Relaxed surfaces of Ca3Sn2Se5 (I4/mmm)

Miller indices refer to the conventional cell with roughly a = 4.2 Å, c = 29.8 Å. A slab's termination, or an adsorbate's site, needn't be the most stable one. Unless it was free, the lattice is the bulk crystal's, which may come from another functional.

A (001) slab (3 Ca, 5 Se and 2 Sn atoms), relaxed in r2SCAN+rVV10 with the first 2 atoms held:
10
Lattice="4.2027 0 0 0 4.2027 0 0 0 26.9683" pbc="T T F"
Sn 0 0 13.492
Se 2.101 2.101 13.49
Se 2.101 2.101 7.529
Ca 0 0 7.642
Se 0 0 10.533
Ca 2.101 2.101 10.522
Se 0 0 16.507
Ca 2.101 2.101 16.515
Sn 0 0 19.357
Se 2.101 2.101 19.356

A (110) slab (12 Ca, 20 Se and 8 Sn atoms), relaxed in r2SCAN+rVV10:
40
Lattice="5.9435 0 0 -2.9717 14.9202 0 0 0 23.9352" pbc="T T F"
Se 2.972 0 7.492
Sn 2.972 2.984 7.482
Se 2.972 6.021 7.511
Se 0 8.899 7.511
Sn 0 11.937 7.482
Se 0 2.99 7.603
Se 2.972 11.93 7.603
Ca 0 0 7.653
Ca 0 5.992 7.653
Ca 2.972 8.929 7.653
Se 2.972 2.986 10.208
Se 0 11.934 10.208
Ca 2.972 0 10.413
Sn 0 2.987 10.355
Ca 2.972 5.947 10.444
Ca 0 8.974 10.444
Sn 2.972 11.933 10.355
Se 0 0 10.52
Se 0 5.988 10.527
Se 2.972 8.932 10.527
Se 2.972 0 13.415
Se 2.972 5.988 13.408
Se 0 8.932 13.408
Ca 0 0 13.523
Ca 0 5.947 13.491
Ca 2.972 8.974 13.491
Sn 2.972 2.987 13.58
Sn 0 11.933 13.58
Se 0 2.986 13.727
Se 2.972 11.934 13.727
Ca 2.972 0 16.282
Se 2.972 2.99 16.333
Ca 2.972 5.992 16.282
Ca 0 8.929 16.282
Se 0 11.93 16.333
Se 0 0 16.444
Se 0 6.021 16.424
Se 2.972 8.899 16.424
Sn 0 2.984 16.453
Sn 2.972 11.937 16.453

A (001) slab (3 Ca, 5 Se and 2 Sn atoms), relaxed in r2SCAN+rVV10 with the first 2 atoms held:
10
Lattice="4.2027 0 0 0 4.2027 0 0 0 26.9582" pbc="T T F"
Se 0 0 13.454
Ca 2.101 2.101 13.492
Se 0 0 7.639
Sn 2.101 2.101 7.65
Ca 0 0 10.472
Se 2.101 2.101 10.504
Sn 0 0 16.518
Se 2.101 2.101 16.475
Ca 2.101 2.101 19.351
Se 0 0 19.533

A (112) slab (12 Ca, 20 Se and 8 Sn atoms), relaxed in r2SCAN+rVV10 with the first 16 atoms held:
40
Lattice="5.9435 0 0 0 15.2133 0 0 0 26.0974" pbc="T T F"
Ca 0 8.211 11.012
Se 2.972 8.173 11.005
Se 0 11.126 11.593
Sn 2.972 11.128 11.593
Ca 0 14.052 12.176
Se 2.972 14.052 12.176
Se 0 1.766 12.758
Sn 2.972 1.764 12.758
Ca 0 4.68 13.339
Se 2.972 4.718 13.346
Se 0 7.593 13.919
Ca 2.972 7.631 13.927
Sn 0 10.547 14.508
Se 2.972 10.545 14.507
Se 0 13.472 15.09
Ca 2.972 13.472 15.09
Se 2.972 5.933 7.533
Ca 0 6.009 7.743
Se 0 8.815 8.128
Ca 2.972 8.74 8.212
Sn 0 11.655 8.834
Se 2.972 11.673 8.8
Se 0 14.625 9.314
Ca 2.972 14.573 9.392
Sn 0 2.16 10.029
Se 2.972 2.238 10.05
Ca 2.972 5.214 10.364
Se 0 5.32 10.494
Se 2.972 1.168 16.049
Sn 0 1.199 16.064
Ca 2.972 4.147 16.166
Se 0 4.185 16.297
Ca 0 7.048 16.721
Se 2.972 7.034 16.813
Sn 2.972 9.853 17.242
Se 0 9.922 17.289
Ca 0 12.839 17.873
Se 2.972 12.872 17.993
Sn 2.972 0.3 18.645
Se 0 0.404 18.624

A (114) slab (12 Ca, 20 Se and 8 Sn atoms), relaxed in r2SCAN+rVV10:
40
Lattice="5.9435 0 0 2.9717 16.0604 0 0 0 25.5109" pbc="T T F"
Sn 5.943 11.295 7.52
Se 2.972 11.162 7.619
Se 5.943 4.509 8.075
Ca 2.972 4.573 8.241
Se 5.943 13.823 8.556
Ca 2.972 13.794 8.764
Se 2.972 7.202 9.216
Ca 5.943 7.114 9.296
Sn 2.972 0.61 9.682
Se 5.943 0.498 9.809
Se 5.943 10.048 9.935
Sn 2.972 10.021 10.036
Ca 5.943 3.332 10.739
Se 2.972 3.349 10.83
Ca 5.943 12.728 11.307
Se 2.972 12.76 11.435
Se 5.943 6.053 11.988
Ca 2.972 6.152 11.976
Se 5.943 15.633 12.158
Sn 2.972 15.558 12.362
Sn 5.943 8.865 13.148
Se 2.972 8.789 13.353
Ca 2.972 2.21 13.535
Se 5.943 2.309 13.522
Se 5.943 11.662 14.076
Ca 2.972 11.695 14.204
Se 2.972 5.013 14.681
Ca 5.943 5.03 14.772
Sn 5.943 14.402 15.475
Se 2.972 14.375 15.576
Se 5.943 7.865 15.702
Sn 2.972 7.752 15.829
Ca 5.943 1.249 16.215
Se 2.972 1.161 16.295
Ca 5.943 10.629 16.747
Se 2.972 10.6 16.955
Ca 2.972 3.789 17.27
Se 5.943 3.854 17.436
Se 5.943 13.26 17.892
Sn 2.972 13.128 17.991
